Relaxed structures from a DFT study of interstitial B at the Σ5 (310)[001] symmetric tilt grain boundary in CsCl-type RuAl

They can include metastable forms and reference structures, such as a clean host or a free molecule. Learned potentials proposed many of the starting structures, and made any amorphous part.

A periodic cell (78 Al, 1 B and 78 Ru atoms), relaxed in r2SCAN with the first 24 atoms held:
157
Lattice="8.9491 0 0 0 9.4332 0 0 0 25.0331" pbc="T T T"
Ru 1.492 8.683 0.612
Ru 4.475 8.683 0.612
Ru 7.458 8.683 0.612
Al 0 4.099 0.861
Al 2.983 4.099 0.861
Al 5.966 4.099 0.861
Ru 1.492 5.923 1.692
Ru 4.475 5.923 1.692
Ru 7.458 5.923 1.692
Al 0 0.98 1.961
Al 2.983 0.98 1.961
Al 5.966 0.98 1.961
Al 0 8.631 23.527
Al 2.983 8.631 23.527
Al 5.966 8.631 23.527
Ru 1.492 3.82 23.87
Ru 4.475 3.82 23.87
Ru 7.458 3.82 23.87
Al 0 1.786 24.472
Al 2.983 1.786 24.472
Al 5.966 1.786 24.472
Ru 0 6.539 24.729
Ru 2.983 6.539 24.729
Ru 5.966 6.539 24.729
Ru 1.492 2.96 2.53
Ru 4.475 2.96 2.53
Ru 7.458 2.961 2.53
Al 0 7.757 2.617
Al 2.983 7.757 2.617
Al 5.966 7.757 2.617
Al -0.001 4.815 3.607
Al 2.983 4.814 3.607
Al 5.967 4.815 3.607
Ru 1.491 0.107 3.675
Ru 4.475 0.107 3.675
Ru 7.457 0.108 3.675
Al 0 2.043 4.519
Al 2.983 2.043 4.519
Al 5.967 2.043 4.519
Ru 1.491 6.729 4.464
Ru 4.475 6.729 4.464
Ru 7.457 6.729 4.464
Ru 1.491 3.887 5.464
Ru 4.476 3.887 5.464
Ru 7.458 3.886 5.465
Al 2.983 8.566 5.528
Al 5.968 8.566 5.529
Al 8.947 8.566 5.529
Al 2.984 5.816 6.334
Al 5.973 5.815 6.336
Al 8.944 5.815 6.336
Ru 1.492 1.059 6.401
Ru 4.477 1.059 6.401
Ru 7.459 1.059 6.404
Al -0.001 2.913 7.357
Al 2.984 2.911 7.35
Al 5.969 2.913 7.357
Ru 1.491 7.643 7.379
Ru 4.477 7.643 7.38
Ru 7.458 7.644 7.385
Ru 1.488 4.86 8.191
Ru 4.481 4.859 8.191
Ru 7.459 4.855 8.209
Al 0 0.138 8.268
Al 2.985 0.141 8.266
Al 5.969 0.139 8.268
Ru 1.496 2.02 9.303
Ru 4.474 2.021 9.305
Ru 7.46 2.023 9.314
Al 0.003 6.637 9.275
Al 2.984 6.641 9.267
Al 5.965 6.638 9.275
Al 2.985 3.986 9.923
Al 0.009 3.977 9.968
Al 5.961 3.978 9.969
Ru 1.493 8.519 10.128
Ru 4.476 8.52 10.129
Ru 7.459 8.505 10.149
Al 2.984 0.865 10.984
Al 5.976 0.859 10.959
Al 8.944 0.859 10.958
Ru 1.506 5.617 11.315
Ru 4.462 5.619 11.312
Ru 7.458 5.634 11.323
Al 0.034 7.709 11.924
Al 2.984 7.721 11.914
Al 5.935 7.71 11.925
Ru 2.984 3.015 12.108
Ru 6.021 2.963 12.169
Ru 8.889 2.964 12.168
Ru 1.424 0.395 12.993
Ru 4.545 0.405 12.995
Ru 7.459 0.791 13.095
Al 2.986 5.405 13.383
Al 5.981 5.409 13.371
Al 8.931 5.41 13.371
Ru 7.457 3.528 14.215
Ru 1.449 3.586 14.162
Ru 4.516 3.581 14.166
Al 2.978 1.665 14.411
Al 2.985 8.344 14.456
Al 6.004 8.401 14.475
Al 8.911 8.4 14.475
Al 0.014 1.675 15.083
Al 5.954 1.675 15.085
Ru 7.458 6.448 15.127
Ru 1.482 6.461 15.135
Ru 4.486 6.461 15.138
Al 2.984 4.613 16.134
Al 5.974 4.593 16.15
Al 8.943 4.594 16.149
Ru 7.459 9.333 16.196
Ru 1.536 9.36 16.177
Ru 4.433 9.36 16.178
B 2.986 1.394 16.465
Ru 1.522 2.68 16.995
Ru 4.447 2.681 16.998
Ru 7.459 2.676 16.997
Al 0 7.4 17.088
Al 2.984 7.389 17.101
Al 5.968 7.4 17.089
Ru 1.491 5.52 18.018
Ru 4.477 5.52 18.02
Ru 7.459 5.538 18.015
Al 0.004 0.849 18.077
Al 5.964 0.849 18.077
Al 2.984 0.737 18.381
Al 2.983 3.619 18.92
Al 5.984 3.623 18.898
Al 8.933 3.623 18.898
Ru 1.467 8.337 18.99
Ru 4.5 8.337 18.991
Ru 7.459 8.372 18.966
Ru 7.458 1.79 19.93
Al 2.983 6.506 19.922
Al 5.982 6.503 19.922
Al 8.934 6.503 19.922
Ru 1.46 1.81 19.97
Ru 4.507 1.811 19.97
Ru 1.488 4.589 20.776
Ru 4.479 4.589 20.776
Ru 7.458 4.589 20.781
Al 5.977 9.303 20.836
Al 8.939 9.303 20.836
Al 2.983 9.293 20.869
Al 2.984 2.819 21.832
Al 5.979 2.821 21.84
Al 8.937 2.821 21.84
Ru 1.489 7.435 21.88
Ru 4.478 7.435 21.88
Ru 7.458 7.435 21.884
Al 0.002 5.48 22.541
Al 2.984 5.48 22.538
Al 5.965 5.481 22.541
Ru 1.49 0.949 22.711
Ru 4.476 0.949 22.711
Ru 7.458 0.945 22.711

A periodic cell (78 Al, 1 B and 78 Ru atoms), relaxed in r2SCAN with the first 24 atoms held:
157
Lattice="8.9491 0 0 0 9.4332 0 0 0 25.0331" pbc="T T T"
Ru 1.492 8.683 0.612
Ru 4.475 8.683 0.612
Ru 7.458 8.683 0.612
Al 0 4.099 0.861
Al 2.983 4.099 0.861
Al 5.966 4.099 0.861
Ru 1.492 5.923 1.692
Ru 4.475 5.923 1.692
Ru 7.458 5.923 1.692
Al 0 0.98 1.961
Al 2.983 0.98 1.961
Al 5.966 0.98 1.961
Al 0 8.631 23.527
Al 2.983 8.631 23.527
Al 5.966 8.631 23.527
Ru 1.492 3.82 23.87
Ru 4.475 3.82 23.87
Ru 7.458 3.82 23.87
Al 0 1.786 24.472
Al 2.983 1.786 24.472
Al 5.966 1.786 24.472
Ru 0 6.539 24.729
Ru 2.983 6.539 24.729
Ru 5.966 6.539 24.729
Ru 1.492 2.966 2.543
Ru 4.475 2.967 2.543
Ru 7.458 2.966 2.541
Al 2.983 7.762 2.622
Al 5.968 7.762 2.623
Al 8.948 7.762 2.624
Al 0 4.825 3.617
Al 2.983 4.826 3.616
Al 5.966 4.825 3.617
Ru 1.492 0.12 3.686
Ru 4.474 0.12 3.685
Ru 7.458 0.122 3.689
Al 2.984 2.054 4.537
Al 5.968 2.055 4.537
Al 8.948 2.055 4.537
Ru 1.491 6.747 4.472
Ru 4.476 6.747 4.472
Ru 7.457 6.746 4.475
Ru 1.494 3.905 5.485
Ru 4.474 3.905 5.484
Ru 7.458 3.908 5.484
Al 2.984 8.592 5.545
Al 5.968 8.593 5.545
Al 8.947 8.593 5.545
Al 0.008 5.847 6.345
Al 5.96 5.847 6.345
Al 2.984 5.851 6.34
Ru 1.49 1.082 6.433
Ru 4.479 1.082 6.433
Ru 7.459 1.089 6.445
Al 0.005 2.937 7.387
Al 2.985 2.931 7.39
Al 5.964 2.938 7.387
Ru 1.492 7.681 7.403
Ru 4.476 7.681 7.403
Ru 7.459 7.681 7.402
Ru 1.512 4.895 8.205
Ru 4.458 4.895 8.206
Ru 7.46 4.901 8.19
Al 2.985 0.168 8.305
Al 5.975 0.173 8.319
Al 8.944 0.174 8.319
Al 2.985 6.681 9.291
Al 5.971 6.691 9.282
Al 8.948 6.691 9.282
Ru 1.489 2.055 9.361
Ru 4.482 2.054 9.361
Ru 7.46 2.074 9.4
Al 0.01 4.067 9.919
Al 5.96 4.067 9.919
Al 2.985 4.007 10.025
Ru 1.49 8.542 10.181
Ru 4.48 8.542 10.181
Ru 7.46 8.55 10.194
Al 2.986 0.847 11.002
Al 0.018 0.859 11.061
Al 5.953 0.859 11.06
Ru 1.492 5.706 11.311
Ru 4.479 5.705 11.311
Ru 7.459 5.664 11.312
Al 2.985 7.723 11.971
Al 5.979 7.702 11.979
Al 8.94 7.701 11.979
Ru 0.316 3.061 12.059
Ru 5.653 3.06 12.059
Ru 2.985 2.894 12.248
B 7.459 2.136 12.303
Ru 7.46 0.224 13.135
Ru 1.533 0.669 13.149
Ru 4.438 0.665 13.149
Al 0.02 5.277 13.365
Al 2.984 5.294 13.358
Al 5.951 5.277 13.365
Ru 7.46 3.386 14.121
Ru 1.51 3.438 14.288
Ru 4.461 3.439 14.287
Al 0.101 8.334 14.527
Al 5.87 8.334 14.527
Al 2.985 8.371 14.515
Ru 7.46 6.41 15.038
Al 5.972 1.58 15.133
Al 8.947 1.58 15.134
Ru 1.509 6.373 15.094
Ru 4.462 6.373 15.093
Al 2.986 1.602 15.182
Al 5.993 4.546 16.127
Al 8.927 4.546 16.128
Al 2.985 4.544 16.175
Ru 7.46 9.242 16.195
Ru 1.504 9.265 16.251
Ru 4.466 9.265 16.252
Ru 1.482 2.643 17.027
Ru 4.488 2.643 17.026
Ru 7.459 2.637 16.983
Al 2.985 7.324 17.088
Al 5.973 7.331 17.075
Al 8.946 7.332 17.075
Ru 1.484 5.494 18.018
Ru 4.485 5.494 18.018
Ru 7.459 5.497 18.002
Al 2.985 0.834 18.101
Al 5.984 0.82 18.077
Al 8.934 0.82 18.077
Al 2.984 3.586 18.899
Al 5.98 3.584 18.891
Al 8.938 3.584 18.891
Ru 1.489 8.341 18.964
Ru 4.479 8.341 18.964
Ru 7.458 8.339 18.965
Ru 1.486 1.77 19.941
Ru 4.482 1.77 19.941
Ru 7.458 1.767 19.936
Al 2.984 6.5 19.914
Al 5.969 6.501 19.916
Al 8.947 6.501 19.916
Ru 1.49 4.575 20.765
Ru 4.476 4.575 20.765
Ru 7.458 4.58 20.765
Al 2.984 9.287 20.824
Al 5.969 9.285 20.826
Al 8.947 9.285 20.826
Al 2.983 2.807 21.819
Al 5.97 2.808 21.821
Al 8.946 2.808 21.821
Ru 1.492 7.427 21.879
Ru 4.474 7.427 21.879
Ru 7.458 7.426 21.881
Al 0.001 5.471 22.534
Al 2.983 5.47 22.533
Al 5.966 5.471 22.534
Ru 1.492 0.943 22.704
Ru 4.475 0.943 22.704
Ru 7.458 0.943 22.704

A slab (78 Al, 1 B and 78 Ru atoms, net moment 4.2 μB), relaxed in r2SCAN with the first 24 atoms held:
157
Lattice="8.9491 0 0 0 9.4332 0 0 0 37.64" pbc="T T F"
Al 0.002 8.624 17.707
Al 2.985 8.624 17.707
Al 5.968 8.624 17.707
Ru 1.493 3.805 18.046
Ru 4.476 3.805 18.046
Ru 7.459 3.805 18.046
Al 0.002 1.776 18.647
Al 2.985 1.776 18.647
Al 5.968 1.776 18.647
Ru 0.002 6.536 18.913
Ru 2.985 6.536 18.913
Ru 5.968 6.536 18.913
Ru 1.493 8.679 19.827
Ru 4.476 8.679 19.827
Ru 7.459 8.679 19.827
Al 0.002 4.094 20.071
Al 2.985 4.094 20.071
Al 5.968 4.094 20.071
Ru 1.493 5.921 20.908
Ru 4.476 5.921 20.908
Ru 7.459 5.921 20.908
Al 0.002 0.979 21.171
Al 2.985 0.979 21.171
Al 5.968 0.979 21.171
Ru 0.002 2.607 6.502
Ru 3.075 2.84 6.452
Ru 5.881 2.839 6.452
B 0.003 0.547 6.713
Ru 1.821 0.929 7.443
Ru 7.135 0.929 7.443
Ru 4.477 1.004 7.503
Al 0.002 5.355 7.602
Al 2.976 5.378 7.599
Al 5.977 5.378 7.599
Ru 1.506 3.526 8.381
Ru 7.448 3.526 8.382
Ru 4.477 3.569 8.43
Al 3.035 8.342 8.412
Al 5.919 8.342 8.412
Al 0.001 8.422 8.353
Ru 1.483 6.483 9.222
Ru 7.471 6.482 9.223
Ru 4.477 6.446 9.255
Al 0.003 1.684 9.377
Al 3.025 1.744 9.53
Al 5.928 1.744 9.53
Al 0.002 4.632 10.321
Al 2.963 4.635 10.349
Al 5.991 4.635 10.349
Ru 1.5 9.287 10.258
Ru 4.477 9.268 10.324
Ru 7.455 9.287 10.258
Ru 1.475 2.725 11.229
Ru 7.479 2.725 11.229
Al 0.002 7.419 11.193
Al 2.976 7.402 11.206
Al 5.977 7.402 11.206
Ru 4.477 2.752 11.28
Al 0.002 0.823 12.172
Al 2.975 0.834 12.195
Al 5.979 0.834 12.195
Ru 1.485 5.561 12.197
Ru 4.476 5.556 12.205
Ru 7.468 5.562 12.198
Al 0.002 3.643 13.109
Al 2.965 3.646 13.113
Al 5.988 3.646 13.113
Ru 1.491 8.378 13.106
Ru 4.477 8.379 13.113
Ru 7.462 8.378 13.106
Ru 1.489 1.779 14.083
Ru 4.476 1.783 14.086
Ru 7.464 1.779 14.083
Al 0.002 6.537 14.093
Al 2.983 6.534 14.091
Al 5.969 6.534 14.091
Ru 1.491 4.605 14.962
Ru 4.476 4.601 14.957
Ru 7.462 4.605 14.962
Al 0.002 9.304 14.989
Al 2.984 9.305 14.989
Al 5.969 9.305 14.99
Al 0.002 2.809 15.984
Al 2.983 2.808 15.982
Al 5.97 2.808 15.982
Ru 1.494 7.442 16.044
Ru 4.476 7.44 16.047
Ru 7.459 7.442 16.044
Al 0.002 5.483 16.724
Al 2.986 5.481 16.721
Al 5.966 5.481 16.721
Ru 1.493 0.942 16.872
Ru 4.476 0.942 16.872
Ru 7.46 0.942 16.872
Ru 1.493 2.96 21.758
Ru 4.476 2.959 21.757
Ru 7.46 2.96 21.758
Al 0.001 7.744 21.86
Al 2.985 7.744 21.859
Al 5.968 7.744 21.859
Al 0.002 4.818 22.831
Al 2.985 4.818 22.831
Al 5.968 4.818 22.831
Ru 1.493 0.104 22.896
Ru 4.476 0.104 22.896
Ru 7.459 0.104 22.896
Ru 1.493 6.716 23.721
Ru 4.476 6.716 23.721
Ru 7.459 6.716 23.721
Al 0.002 2.025 23.753
Al 2.985 2.025 23.753
Al 5.968 2.025 23.753
Ru 1.494 3.871 24.693
Ru 4.477 3.871 24.693
Ru 7.46 3.871 24.693
Al 0.002 8.561 24.753
Al 2.985 8.561 24.753
Al 5.968 8.561 24.753
Al 0.003 5.782 25.607
Al 2.986 5.782 25.607
Al 5.969 5.782 25.607
Ru 1.494 1.042 25.653
Ru 4.477 1.042 25.653
Ru 7.46 1.042 25.653
Al 0.003 2.914 26.589
Al 2.986 2.914 26.589
Al 5.969 2.914 26.589
Ru 1.494 7.639 26.611
Ru 4.477 7.639 26.611
Ru 7.46 7.639 26.611
Al 0.004 0.091 27.541
Al 2.987 0.091 27.541
Al 5.97 0.091 27.541
Ru 1.495 4.809 27.464
Ru 4.478 4.809 27.464
Ru 7.461 4.809 27.464
Ru 1.496 2.013 28.548
Ru 4.479 2.013 28.548
Ru 7.462 2.013 28.548
Al 0.003 6.653 28.464
Al 2.986 6.653 28.464
Al 5.969 6.653 28.464
Al 0.003 3.894 29.334
Al 2.986 3.894 29.334
Al 5.97 3.894 29.334
Ru 1.495 8.554 29.495
Ru 4.478 8.554 29.495
Ru 7.461 8.554 29.495
Al 0.003 0.944 30.169
Al 2.986 0.944 30.169
Al 5.969 0.944 30.169
Ru 1.495 5.667 30.341
Ru 4.479 5.667 30.341
Ru 7.462 5.667 30.341
Al 0.003 7.44 31.14
Al 2.986 7.441 31.14
Al 5.969 7.441 31.14

A slab (78 Al, 1 B and 78 Ru atoms, net moment 0.5 μB), relaxed in r2SCAN with the first 24 atoms held:
157
Lattice="8.9491 0 0 0 9.4332 0 0 0 37.64" pbc="T T F"
Al 0.002 8.624 17.707
Al 2.985 8.624 17.707
Al 5.968 8.624 17.707
Ru 1.493 3.805 18.046
Ru 4.476 3.805 18.046
Ru 7.459 3.805 18.046
Al 0.002 1.776 18.647
Al 2.985 1.776 18.647
Al 5.968 1.776 18.647
Ru 0.002 6.536 18.913
Ru 2.985 6.536 18.913
Ru 5.968 6.536 18.913
Ru 1.493 8.679 19.827
Ru 4.476 8.679 19.827
Ru 7.459 8.679 19.827
Al 0.002 4.094 20.071
Al 2.985 4.094 20.071
Al 5.968 4.094 20.071
Ru 1.493 5.921 20.908
Ru 4.476 5.921 20.908
Ru 7.459 5.921 20.908
Al 0.002 0.979 21.171
Al 2.985 0.979 21.171
Al 5.968 0.979 21.171
B 7.46 2.669 6.173
Ru 0.431 2.869 6.398
Ru 5.541 2.863 6.4
Ru 2.986 2.825 6.533
Ru 7.462 0.963 7.404
Ru 1.534 0.969 7.527
Ru 4.436 0.967 7.528
Al 0.054 5.368 7.596
Al 2.985 5.362 7.6
Al 5.916 5.367 7.597
Ru 7.46 3.558 8.247
Al 0.013 8.431 8.401
Al 2.984 8.396 8.437
Al 5.959 8.431 8.402
Ru 1.525 3.553 8.517
Ru 4.446 3.552 8.517
Ru 1.494 6.489 9.238
Ru 4.477 6.49 9.237
Ru 7.46 6.504 9.185
Al 6.003 1.7 9.391
Al 8.917 1.7 9.392
Al 2.985 1.678 9.475
Al 6.004 4.649 10.316
Al 8.915 4.649 10.316
Ru 1.485 9.279 10.327
Ru 4.485 9.279 10.326
Ru 7.46 9.28 10.302
Al 2.985 4.678 10.388
Ru 1.48 2.728 11.228
Ru 4.491 2.728 11.227
Ru 7.46 2.73 11.192
Al 2.985 7.406 11.221
Al 5.979 7.403 11.202
Al 8.94 7.403 11.203
Al 2.985 0.844 12.204
Al 5.977 0.843 12.193
Al 8.941 0.843 12.194
Ru 1.479 5.559 12.206
Ru 4.491 5.56 12.206
Ru 7.46 5.56 12.195
Al 2.985 3.637 13.094
Al 5.977 3.636 13.094
Al 8.941 3.635 13.095
Ru 1.491 8.38 13.116
Ru 4.479 8.38 13.116
Ru 7.459 8.379 13.113
Ru 1.492 1.785 14.088
Ru 4.477 1.785 14.088
Ru 7.458 1.785 14.082
Al 2.985 6.534 14.09
Al 5.971 6.538 14.097
Al 8.947 6.538 14.097
Ru 1.492 4.6 14.952
Ru 4.477 4.6 14.952
Ru 7.459 4.603 14.954
Al 0 9.307 14.992
Al 2.985 9.306 14.992
Al 5.969 9.307 14.992
Al 0 2.809 15.984
Al 2.985 2.809 15.984
Al 5.969 2.809 15.984
Ru 1.493 7.44 16.048
Ru 4.476 7.44 16.049
Ru 7.459 7.44 16.049
Al 0.002 5.479 16.72
Al 2.984 5.479 16.719
Al 5.967 5.479 16.721
Ru 1.493 0.942 16.873
Ru 4.476 0.942 16.873
Ru 7.46 0.943 16.872
Ru 1.493 2.96 21.758
Ru 4.476 2.959 21.758
Ru 7.459 2.96 21.758
Al 0.002 7.744 21.859
Al 2.985 7.744 21.859
Al 5.967 7.744 21.859
Al 0.002 4.818 22.831
Al 2.985 4.818 22.831
Al 5.968 4.818 22.831
Ru 1.493 0.104 22.896
Ru 4.476 0.104 22.896
Ru 7.459 0.104 22.896
Ru 1.493 6.716 23.721
Ru 4.476 6.716 23.721
Ru 7.459 6.716 23.721
Al 0.002 2.025 23.753
Al 2.985 2.025 23.753
Al 5.968 2.025 23.753
Ru 1.494 3.871 24.693
Ru 4.477 3.871 24.693
Ru 7.46 3.871 24.693
Al 0.002 8.561 24.753
Al 2.985 8.561 24.753
Al 5.968 8.561 24.753
Al 0.003 5.782 25.607
Al 2.986 5.782 25.607
Al 5.969 5.782 25.607
Ru 1.494 1.042 25.653
Ru 4.477 1.042 25.653
Ru 7.46 1.042 25.653
Al 0.003 2.914 26.589
Al 2.986 2.914 26.589
Al 5.969 2.914 26.589
Ru 1.494 7.639 26.611
Ru 4.477 7.639 26.611
Ru 7.46 7.639 26.611
Al 0.004 0.091 27.541
Al 2.987 0.091 27.541
Al 5.97 0.091 27.541
Ru 1.495 4.809 27.464
Ru 4.478 4.809 27.464
Ru 7.461 4.809 27.464
Ru 1.496 2.013 28.548
Ru 4.479 2.013 28.548
Ru 7.462 2.013 28.548
Al 0.003 6.653 28.464
Al 2.986 6.653 28.464
Al 5.969 6.653 28.464
Al 0.004 3.894 29.334
Al 2.986 3.894 29.334
Al 5.97 3.894 29.334
Ru 1.496 8.554 29.495
Ru 4.479 8.554 29.495
Ru 7.462 8.554 29.495
Al 0.003 0.944 30.169
Al 2.986 0.944 30.169
Al 5.969 0.944 30.169
Ru 1.496 5.667 30.341
Ru 4.479 5.667 30.341
Ru 7.462 5.667 30.341
Al 0.003 7.441 31.14
Al 2.986 7.441 31.14
Al 5.969 7.44 31.14

A slab (78 Al and 78 Ru atoms, net moment 1.6 μB), relaxed in r2SCAN with the first 24 atoms held:
156
Lattice="8.9491 0 0 0 9.4332 0 0 0 37.64" pbc="T T F"
Al 0.002 8.624 17.707
Al 2.985 8.624 17.707
Al 5.968 8.624 17.707
Ru 1.493 3.805 18.046
Ru 4.476 3.805 18.046
Ru 7.459 3.805 18.046
Al 0.002 1.776 18.647
Al 2.985 1.776 18.647
Al 5.968 1.776 18.647
Ru 0.002 6.536 18.913
Ru 2.985 6.536 18.913
Ru 5.968 6.536 18.913
Ru 1.493 8.679 19.827
Ru 4.476 8.679 19.827
Ru 7.459 8.679 19.827
Al 0.002 4.094 20.071
Al 2.985 4.094 20.071
Al 5.968 4.094 20.071
Ru 1.493 5.921 20.908
Ru 4.476 5.921 20.908
Ru 7.459 5.921 20.908
Al 0.002 0.979 21.171
Al 2.985 0.979 21.171
Al 5.968 0.979 21.171
Ru 2.987 2.745 6.479
Ru 5.998 2.725 6.491
Ru 8.924 2.725 6.492
Ru 7.461 0.941 7.483
Ru 1.501 0.95 7.491
Ru 4.473 0.95 7.491
Al 0.009 5.395 7.608
Al 2.986 5.387 7.609
Al 5.962 5.395 7.608
Ru 1.493 3.553 8.385
Ru 4.479 3.553 8.385
Ru 7.46 3.559 8.379
Al 0.009 8.403 8.437
Al 2.986 8.406 8.428
Al 5.963 8.402 8.437
Ru 1.497 6.487 9.237
Ru 4.475 6.487 9.237
Ru 7.461 6.486 9.234
Al 0.005 1.7 9.436
Al 2.986 1.702 9.437
Al 5.966 1.7 9.436
Al 0.005 4.64 10.336
Al 2.986 4.638 10.334
Al 5.966 4.64 10.336
Ru 1.496 9.276 10.321
Ru 4.476 9.276 10.321
Ru 7.461 9.276 10.317
Ru 1.494 2.732 11.22
Ru 4.477 2.732 11.22
Ru 7.46 2.732 11.216
Al 0.003 7.401 11.217
Al 2.986 7.4 11.218
Al 5.968 7.401 11.217
Al 0.002 0.843 12.195
Al 2.986 0.844 12.197
Al 5.969 0.843 12.195
Ru 1.494 5.553 12.2
Ru 4.476 5.553 12.2
Ru 7.46 5.555 12.199
Al 0.001 3.636 13.098
Al 2.985 3.636 13.099
Al 5.969 3.636 13.098
Ru 1.493 8.38 13.119
Ru 4.477 8.38 13.119
Ru 7.46 8.38 13.118
Ru 1.493 1.783 14.085
Ru 4.477 1.783 14.085
Ru 7.459 1.783 14.085
Al 0.001 6.534 14.092
Al 2.985 6.534 14.093
Al 5.968 6.534 14.092
Ru 1.493 4.601 14.954
Ru 4.476 4.601 14.954
Ru 7.459 4.601 14.954
Al 0.002 9.306 14.994
Al 2.985 9.306 14.994
Al 5.969 9.306 14.994
Al 0.002 2.809 15.983
Al 2.985 2.809 15.983
Al 5.968 2.809 15.983
Ru 1.493 7.439 16.049
Ru 4.476 7.439 16.049
Ru 7.459 7.439 16.049
Al 0.002 5.479 16.721
Al 2.985 5.479 16.72
Al 5.968 5.479 16.721
Ru 1.494 0.942 16.873
Ru 4.477 0.942 16.873
Ru 7.46 0.942 16.873
Ru 1.493 2.96 21.758
Ru 4.476 2.96 21.758
Ru 7.459 2.96 21.758
Al 0.002 7.744 21.859
Al 2.985 7.744 21.859
Al 5.968 7.744 21.859
Al 0.002 4.818 22.831
Al 2.985 4.818 22.831
Al 5.968 4.818 22.831
Ru 1.493 0.104 22.896
Ru 4.476 0.104 22.896
Ru 7.459 0.104 22.896
Ru 1.493 6.716 23.721
Ru 4.476 6.716 23.721
Ru 7.459 6.716 23.721
Al 0.002 2.025 23.753
Al 2.985 2.025 23.753
Al 5.968 2.025 23.753
Ru 1.494 3.871 24.693
Ru 4.477 3.871 24.693
Ru 7.46 3.871 24.693
Al 0.002 8.561 24.753
Al 2.985 8.561 24.753
Al 5.968 8.561 24.753
Al 0.003 5.782 25.607
Al 2.986 5.782 25.607
Al 5.969 5.782 25.607
Ru 1.494 1.042 25.653
Ru 4.477 1.042 25.653
Ru 7.46 1.042 25.653
Al 0.003 2.914 26.589
Al 2.986 2.914 26.589
Al 5.969 2.914 26.589
Ru 1.494 7.639 26.611
Ru 4.477 7.639 26.611
Ru 7.46 7.639 26.611
Al 0.004 0.091 27.541
Al 2.987 0.091 27.541
Al 5.97 0.091 27.541
Ru 1.495 4.809 27.464
Ru 4.478 4.809 27.464
Ru 7.461 4.809 27.464
Ru 1.496 2.013 28.548
Ru 4.479 2.013 28.548
Ru 7.462 2.013 28.548
Al 0.003 6.653 28.464
Al 2.986 6.653 28.464
Al 5.969 6.653 28.464
Al 0.003 3.894 29.334
Al 2.986 3.894 29.334
Al 5.97 3.894 29.334
Ru 1.495 8.554 29.495
Ru 4.479 8.554 29.495
Ru 7.462 8.554 29.495
Al 0.003 0.944 30.169
Al 2.986 0.944 30.169
Al 5.969 0.944 30.169
Ru 1.496 5.667 30.341
Ru 4.479 5.667 30.341
Ru 7.462 5.667 30.341
Al 0.003 7.441 31.14
Al 2.986 7.441 31.14
Al 5.969 7.441 31.14
